Relaxed structures from a DFT study of H2O adsorbed on Rh(111) precovered with 9.9 CO per nm²

They can include metastable forms and reference structures, such as a clean host or a free molecule. Learned potentials proposed many of the starting structures, and made any amorphous part.

A slab (C10H2O11Rh64), relaxed in rev-vdW-DF2 with the first 32 atoms held:
87
Lattice="10.7803 0 0 -5.3901 9.336 0 0 0 22.5" pbc="T T F"
Rh 0 1.556 6
Rh 2.695 1.556 6
Rh 5.39 1.556 6
Rh 8.085 1.556 6
Rh -1.347 3.89 6
Rh 1.347 3.89 6
Rh 4.043 3.89 6
Rh 6.738 3.89 6
Rh -2.695 6.224 6
Rh 0 6.224 6
Rh 2.695 6.224 6
Rh 5.39 6.224 6
Rh -4.043 8.558 6
Rh -1.348 8.558 6
Rh 1.348 8.558 6
Rh 4.043 8.558 6
Rh 1.347 0.778 8.2
Rh 4.043 0.778 8.2
Rh 6.738 0.778 8.2
Rh 9.433 0.778 8.2
Rh 0 3.112 8.2
Rh 2.695 3.112 8.2
Rh 5.39 3.112 8.2
Rh 8.085 3.112 8.2
Rh -1.347 5.446 8.2
Rh 1.347 5.446 8.2
Rh 4.043 5.446 8.2
Rh 6.738 5.446 8.2
Rh -2.695 7.78 8.2
Rh 0 7.78 8.2
Rh 2.695 7.78 8.2
Rh 5.39 7.78 8.2
Rh 1.348 2.349 10.361
Rh 4.035 2.341 10.356
Rh 6.729 2.345 10.37
Rh 9.42 2.346 10.354
Rh 0.002 4.669 10.385
Rh 2.686 4.67 10.378
Rh 5.396 4.662 10.369
Rh 8.078 4.67 10.382
Rh -1.348 7.004 10.386
Rh 1.333 7.004 10.363
Rh 4.033 7.009 10.382
Rh 6.732 7.003 10.352
Rh -2.682 9.333 10.363
Rh -0.006 9.334 10.38
Rh 2.699 9.329 10.384
Rh 5.374 9.332 10.37
Rh 0.016 1.548 12.555
Rh 8.076 1.544 12.616
Rh 2.684 1.555 12.58
Rh 5.397 1.553 12.639
Rh 4.043 3.905 12.638
Rh -0.012 6.218 12.639
Rh 2.69 6.228 12.641
Rh 5.371 6.222 12.62
Rh -4.051 8.58 12.56
Rh 1.351 8.56 12.642
Rh 4.076 8.579 12.594
Rh -1.347 3.893 12.667
Rh 1.348 3.861 12.669
Rh 6.732 3.89 12.655
Rh -2.698 6.226 12.667
Rh -1.379 8.576 12.663
C 4.044 2.34 14.023
C 9.437 2.28 13.989
C 6.693 7.035 13.993
C 6.757 0.748 14.085
C -1.377 5.442 14.111
C 4.009 5.509 14.09
C 1.376 7.026 14.076
C 1.331 3.794 14.521
C 6.725 3.895 14.511
C -1.444 8.607 14.515
O 4.08 8.588 14.809
H 9.455 0.153 15.203
O 9.539 2.124 15.17
O 3.96 2.292 15.202
O 6.612 7.2 15.174
H 4.85 8.12 15.205
O 6.767 0.767 15.263
O -1.361 5.451 15.289
O 4.031 5.504 15.268
O 1.344 7.008 15.253
O 1.321 3.767 15.667
O 6.725 3.897 15.657
O -1.47 8.615 15.661

A slab (C10H2O11Rh64), relaxed in rev-vdW-DF2 with the first 32 atoms held:
87
Lattice="10.7803 0 0 -5.3901 9.336 0 0 0 22.5" pbc="T T F"
Rh 0 1.556 6
Rh 2.695 1.556 6
Rh 5.39 1.556 6
Rh 8.085 1.556 6
Rh -1.347 3.89 6
Rh 1.347 3.89 6
Rh 4.043 3.89 6
Rh 6.738 3.89 6
Rh -2.695 6.224 6
Rh 0 6.224 6
Rh 2.695 6.224 6
Rh 5.39 6.224 6
Rh -4.043 8.558 6
Rh -1.348 8.558 6
Rh 1.348 8.558 6
Rh 4.043 8.558 6
Rh 1.347 0.778 8.2
Rh 4.043 0.778 8.2
Rh 6.738 0.778 8.2
Rh 9.433 0.778 8.2
Rh 0 3.112 8.2
Rh 2.695 3.112 8.2
Rh 5.39 3.112 8.2
Rh 8.085 3.112 8.2
Rh -1.347 5.446 8.2
Rh 1.347 5.446 8.2
Rh 4.043 5.446 8.2
Rh 6.738 5.446 8.2
Rh -2.695 7.78 8.2
Rh 0 7.78 8.2
Rh 2.695 7.78 8.2
Rh 5.39 7.78 8.2
Rh -0.003 0.005 10.357
Rh 2.691 0.012 10.37
Rh 5.39 0.01 10.38
Rh 8.071 0.002 10.367
Rh -1.34 2.326 10.352
Rh 1.346 2.338 10.364
Rh 4.045 2.335 10.381
Rh 6.728 2.329 10.374
Rh -2.698 4.681 10.377
Rh -0.002 4.675 10.366
Rh 2.691 4.671 10.383
Rh 5.372 4.67 10.363
Rh -4.03 6.998 10.38
Rh -1.356 7.004 10.386
Rh 1.356 7.003 10.374
Rh 4.032 7.005 10.374
Rh -0.005 1.559 12.488
Rh -1.35 3.875 12.621
Rh 4.062 3.902 12.615
Rh 6.757 3.889 12.615
Rh -2.697 6.221 12.597
Rh -0.005 6.237 12.619
Rh 2.699 6.222 12.645
Rh 5.403 6.244 12.612
Rh -4.052 8.566 12.647
Rh -1.348 8.559 12.637
Rh 1.342 8.557 12.639
Rh 2.674 1.575 12.687
Rh 5.381 1.566 12.663
Rh 8.108 1.563 12.656
Rh 1.341 3.88 12.715
Rh 4.058 8.575 12.673
C 5.422 4.694 14.008
C 8.155 0.048 14.092
C 8.115 3.097 14.088
C -0.06 4.662 14.054
C -0.045 7.784 14.088
C 5.403 7.873 14.109
C -2.731 9.283 14.09
C 2.326 2.913 14.198
C 5.338 1.594 14.517
C 2.687 6.185 14.502
O -2.701 6.231 14.823
O -0.158 4.743 15.236
O 5.46 4.725 15.198
H -1.928 5.785 15.236
H 7.283 5.837 15.241
O 8.102 0.028 15.268
O 8.095 3.142 15.265
O -0.033 7.771 15.265
O 5.416 7.803 15.283
O -2.712 9.276 15.265
O 2.427 2.96 15.364
O 2.682 6.161 15.648
O 5.317 1.609 15.663

A slab (C10H2O11Rh64), relaxed in rev-vdW-DF2 with the first 32 atoms held:
87
Lattice="10.7803 0 0 -5.3901 9.336 0 0 0 22.5" pbc="T T F"
Rh 0 1.556 6
Rh 2.695 1.556 6
Rh 5.39 1.556 6
Rh 8.085 1.556 6
Rh -1.347 3.89 6
Rh 1.347 3.89 6
Rh 4.043 3.89 6
Rh 6.738 3.89 6
Rh -2.695 6.224 6
Rh 0 6.224 6
Rh 2.695 6.224 6
Rh 5.39 6.224 6
Rh -4.043 8.558 6
Rh -1.348 8.558 6
Rh 1.348 8.558 6
Rh 4.043 8.558 6
Rh 1.347 0.778 8.2
Rh 4.043 0.778 8.2
Rh 6.738 0.778 8.2
Rh 9.433 0.778 8.2
Rh 0 3.112 8.2
Rh 2.695 3.112 8.2
Rh 5.39 3.112 8.2
Rh 8.085 3.112 8.2
Rh -1.347 5.446 8.2
Rh 1.347 5.446 8.2
Rh 4.043 5.446 8.2
Rh 6.738 5.446 8.2
Rh -2.695 7.78 8.2
Rh 0 7.78 8.2
Rh 2.695 7.78 8.2
Rh 5.39 7.78 8.2
Rh 2.684 0.017 10.361
Rh 5.385 0.003 10.371
Rh 8.076 0.004 10.351
Rh 10.777 0.002 10.372
Rh -1.347 2.334 10.367
Rh 1.341 2.335 10.39
Rh 4.046 2.333 10.391
Rh 6.731 2.335 10.368
Rh -2.699 4.68 10.376
Rh 0.002 4.668 10.356
Rh 2.691 4.677 10.392
Rh 5.37 4.67 10.356
Rh -4.031 6.997 10.382
Rh -1.361 7.001 10.381
Rh 1.347 7.002 10.367
Rh 4.038 7.004 10.369
Rh 2.693 1.568 12.632
Rh 8.085 1.559 12.59
Rh -1.356 3.892 12.613
Rh 6.743 3.887 12.613
Rh -2.699 6.218 12.591
Rh -0.007 6.234 12.623
Rh 5.391 6.236 12.62
Rh -4.045 8.556 12.641
Rh -1.346 8.56 12.639
Rh 1.348 8.562 12.575
Rh 4.034 8.565 12.572
Rh -0.03 1.542 12.678
Rh 5.415 1.54 12.675
Rh 1.346 3.893 12.663
Rh 4.039 3.892 12.662
Rh 2.69 6.267 12.678
C 8.072 3.126 14.039
C -0.026 4.684 14.042
C 5.42 4.691 14.036
C 2.686 3.167 14.11
C -0.084 7.754 14.057
C 5.458 7.754 14.055
C -2.7 9.286 14.071
C -0.098 1.509 14.527
C 5.465 1.511 14.526
C 2.688 6.355 14.527
O -2.701 6.218 14.83
O 8.075 3.076 15.22
O -0.11 4.727 15.228
O 5.502 4.734 15.222
H -1.913 5.795 15.236
H 7.299 5.779 15.237
O 0.015 7.795 15.232
O 5.351 7.799 15.229
O -2.698 9.33 15.248
O 2.687 3.135 15.286
O -0.117 1.502 15.674
O 5.482 1.504 15.673
O 2.688 6.378 15.674
